Relaxed structures: Fm-3m Al(111) on Pm-3m PaIr3(111)

4 cells of Al(111) on 1 of PaIr3(111), with [01-1] along [10-1]; the film is strained by +1.8% and +1.8% in the plane and −1.3% along its normal. The learned potential PET-MAD placed the film on the substrate, for up to three pairs of terminations. DFT then relaxed up to 6 Å on each side of the interface, with the rest of the substrate held and the rest of the film rigid, and the same atoms of each slab alone.

The interface (Al24Ir15Pa5), relaxed in r2SCAN+rVV10:
44
Lattice="5.7266 0 0 -2.8633 4.9594 0 0 0 36" pbc="T T F"
Pa -0.006 3.294 6.51
Ir 1.441 0.835 6.579
Ir 4.285 0.821 6.58
Ir 2.856 3.295 6.585
Pa 2.861 4.954 8.811
Ir -1.419 2.486 8.916
Ir 1.417 2.484 8.918
Ir -0.001 4.945 8.918
Ir 0 1.653 11.237
Pa 2.863 1.653 11.237
Ir -1.432 4.133 11.237
Ir 1.432 4.133 11.237
Ir 1.466 0.843 13.557
Ir 4.273 0.84 13.558
Pa 0.004 3.304 13.635
Ir 2.866 3.269 13.558
Pa -2.853 4.955 15.708
Ir 2.873 0.046 16.084
Ir 1.475 2.456 16.084
Ir 4.261 2.451 16.084
Al 0.002 3.308 17.958
Al 1.465 0.848 18.194
Al 4.264 0.847 18.193
Al 2.864 3.271 18.195
Al -0.006 1.689 20.416
Al 2.851 1.663 20.432
Al -1.414 4.127 20.414
Al 1.401 4.125 20.416
Al 2.84 0.018 22.707
Al 5.703 0.018 22.707
Al 1.408 2.498 22.707
Al 4.271 2.498 22.707
Al 1.408 0.845 24.975
Al 4.271 0.845 24.975
Al -0.024 3.324 24.975
Al 2.84 3.324 24.975
Al -0.02 1.671 27.239
Al 2.843 1.671 27.239
Al -1.452 4.151 27.239
Al 1.411 4.151 27.239
Al 2.845 0.012 29.532
Al 5.708 0.012 29.532
Al 1.413 2.492 29.532
Al 4.276 2.492 29.532

The strained slab of Fm-3m Al(111) alone (Al24), relaxed in r2SCAN+rVV10:
24
Lattice="5.7266 0 0 -2.8633 4.9594 0 0 0 25.6" pbc="T T F"
Al 1.427 0.836 7.109
Al 4.291 0.836 7.109
Al -0.004 3.316 7.109
Al 2.859 3.316 7.109
Al 0 1.668 9.402
Al 2.863 1.668 9.402
Al -1.432 4.148 9.402
Al 1.431 4.148 9.402
Al -0.002 0.018 11.666
Al 2.862 0.018 11.666
Al -1.433 2.497 11.666
Al 1.43 2.497 11.666
Al 1.43 0.844 13.934
Al 4.293 0.844 13.934
Al -0.001 3.324 13.934
Al 2.862 3.324 13.934
Al 0.002 1.67 16.198
Al 2.865 1.67 16.198
Al -1.43 4.15 16.198
Al 1.433 4.15 16.198
Al 0.003 0.012 18.491
Al 2.867 0.012 18.491
Al -1.428 2.491 18.491
Al 1.435 2.491 18.491
